Relaxed structures: Im-3m W(110) on Fd-3m MgAl2O4(110)

6 cells of W(110) on 1 of MgAl2O4(110), with [1-1-1] along [1-10]; the film is strained by +4.2% and +4.2% in the plane and −3.0% along its normal. The learned potential PET-MAD placed the film on the substrate, for up to three pairs of terminations. DFT then relaxed up to 6 Å on each side of the interface, with the rest of the substrate held and the rest of the film rigid, and the same atoms of each slab alone.

The interface (Al28Mg14O56W36), relaxed in r2SCAN+rVV10:
134
Lattice="5.7005 0 0 0 8.0617 0 0 0 46.08" pbc="T T F"
O 3.697 4.549 6.9
O 2.929 1.198 7.105
Al 3.006 3.001 7.233
Mg 2.95 5.984 8.098
O 1.476 2.97 8.163
Mg 5.477 4.125 8.152
O 1.402 7.169 8.308
Al 1.571 0.89 8.379
O 4.378 7.204 8.416
Al 4.166 0.88 8.521
O 4.21 2.736 8.564
O 0.067 0.906 9.44
Al 0.059 6.991 9.592
O 2.78 1.151 9.722
O 2.862 4.902 9.847
O 0.004 5.119 9.82
Al 2.868 3.035 9.867
Mg 0.008 1.99 11.103
Al 1.419 5.048 11.127
Al 4.286 5.063 11.141
O 1.259 6.923 11.132
O 1.563 3.14 11.161
O 4.139 3.13 11.213
O 4.456 6.942 11.152
Mg 2.849 7.974 11.207
O 2.85 4.93 12.415
O 0 5.147 12.415
Al 2.85 3.023 12.568
Al 0 7.054 12.568
O 0 0.899 12.721
O 2.85 1.116 12.721
Al 1.425 1.008 13.993
Al 4.275 1.008 13.993
O 1.578 2.915 13.993
O 4.122 2.915 13.993
Mg 0 4.031 13.993
Mg 2.85 6.046 13.993
O 1.272 7.162 13.993
O 4.429 7.162 13.993
O 0 0.899 15.265
O 2.85 1.116 15.265
Al 2.85 3.023 15.418
Al 0 7.054 15.418
O 2.85 4.93 15.572
O 0 5.147 15.572
Mg 2.85 0 16.844
Mg 0 2.015 16.844
O 1.578 3.131 16.844
O 4.122 3.131 16.844
Al 1.425 5.039 16.844
Al 4.275 5.039 16.844
O 1.272 6.946 16.844
O 4.429 6.946 16.844
O 2.85 4.93 18.115
O 0 5.147 18.115
Al 2.85 3.023 18.269
Al 0 7.054 18.269
O 0 0.899 18.422
O 2.85 1.116 18.422
Al 1.425 1.008 19.694
Al 4.275 1.008 19.694
O 1.578 2.915 19.694
O 4.122 2.915 19.694
Mg 0 4.031 19.694
Mg 2.85 6.046 19.694
O 1.272 7.162 19.694
O 4.429 7.162 19.694
O 0 0.899 20.966
O 2.85 1.116 20.966
Al 2.85 3.023 21.119
Al 0 7.054 21.119
O 2.85 4.93 21.272
O 0 5.147 21.272
O 1.573 3.13 22.509
O 4.133 3.132 22.514
O 1.253 6.933 22.547
Mg 2.85 8.005 22.506
Mg 0.001 2.006 22.562
Al 1.417 5.044 22.552
Al 4.286 5.043 22.551
O 4.446 6.934 22.571
O 2.852 4.912 23.817
Al 2.853 3.019 23.869
O 5.697 5.107 23.884
O 2.869 1.131 24.036
Al 0.014 7 24.086
O 5.697 0.95 24.219
Al 1.5 0.923 25.274
Al 4.216 0.949 25.317
O 1.529 2.862 25.264
O 4.088 2.892 25.328
O 1.381 7.215 25.281
Mg 2.899 6.104 25.363
O 4.422 7.232 25.388
Mg 5.674 4.032 25.575
O 2.84 1.033 26.633
Al 2.74 3.125 26.558
O 2.827 4.906 26.9
W 0.426 2.029 28.516
W 1.325 4.609 28.46
W 4.344 4.71 28.461
W 5.272 7.418 28.454
W 2.344 7.463 28.465
W 3.432 1.859 28.611
W 3.321 6.003 30.549
W 1.446 0.627 30.579
W 4.322 0.578 30.631
W 2.386 3.34 30.606
W 5.23 3.326 30.604
W 0.493 6.014 30.562
W 0.48 1.969 32.773
W 3.332 1.967 32.775
W 1.436 4.662 32.761
W 4.283 4.666 32.766
W 2.389 7.344 32.765
W 5.246 7.328 32.775
W 1.437 0.623 34.928
W 4.287 0.623 34.928
W 2.387 3.31 34.928
W 5.237 3.31 34.928
W 0.487 5.997 34.928
W 3.337 5.997 34.928
W 0.489 1.965 37.102
W 3.339 1.965 37.102
W 1.439 4.652 37.102
W 4.289 4.652 37.102
W 2.389 7.34 37.102
W 5.239 7.34 37.102
W 1.437 0.618 39.17
W 4.287 0.618 39.17
W 2.387 3.305 39.17
W 5.237 3.305 39.17
W 0.486 5.993 39.17
W 3.337 5.993 39.17

The strained slab of Im-3m W(110) alone (W36), relaxed in r2SCAN+rVV10:
36
Lattice="5.7005 0 0 0 8.0617 0 0 0 24" pbc="T T F"
W 0.486 1.952 6.691
W 3.337 1.952 6.691
W 1.436 4.64 6.691
W 4.287 4.64 6.691
W 2.386 7.327 6.691
W 5.237 7.327 6.691
W 1.435 0.608 8.74
W 4.285 0.608 8.74
W 2.385 3.296 8.74
W 5.235 3.296 8.74
W 0.485 5.983 8.74
W 3.335 5.983 8.74
W 0.485 1.952 10.932
W 3.335 1.952 10.932
W 1.435 4.639 10.932
W 4.285 4.639 10.932
W 2.385 7.326 10.932
W 5.235 7.326 10.932
W 1.435 0.609 13.083
W 4.285 0.609 13.083
W 2.385 3.296 13.083
W 5.235 3.296 13.083
W 0.485 5.983 13.083
W 3.335 5.983 13.083
W 0.487 1.951 15.257
W 3.337 1.951 15.257
W 1.437 4.638 15.257
W 4.287 4.638 15.257
W 2.387 7.326 15.257
W 5.237 7.326 15.257
W 1.435 0.604 17.325
W 4.285 0.604 17.325
W 2.385 3.292 17.325
W 5.235 3.292 17.325
W 0.485 5.979 17.325
W 3.335 5.979 17.325
